Relaxed point defects in TiTa3C4 (Pm-3m)

Each is one defect in a periodic cell, named by the atoms that it adds and removes. Nearby atoms may have rearranged, and its site needn't be the most stable one. Unless it was free, the lattice is the bulk crystal's, which may come from another functional.

One interstitial He atom (C8HeTa6Ti2), relaxed in r2SCAN with the lattice free:
17
Lattice="4.4649 0.0318 -4.465 0.0318 4.4649 4.465 4.465 -4.465 0.0318" pbc="T T T"
Ta 8.842 -2.285 -2.276
C 6.645 -2.217 -2.208
C 4.424 0.003 -2.239
Ta 6.669 0.011 -2.233
C 4.424 -2.248 0.013
Ta 6.669 -2.242 0.02
C 2.287 0.034 0.043
Ti 4.413 0.014 0.024
C 6.676 0.003 0.013
C 4.393 2.141 0.043
Ti 8.848 0.076 0.086
Ta 6.744 2.18 0.06
C 4.393 0.034 2.15
Ta 6.744 0.051 2.189
C 2.189 2.239 2.248
Ta 4.448 2.223 2.232
He 0.879 3.549 3.558
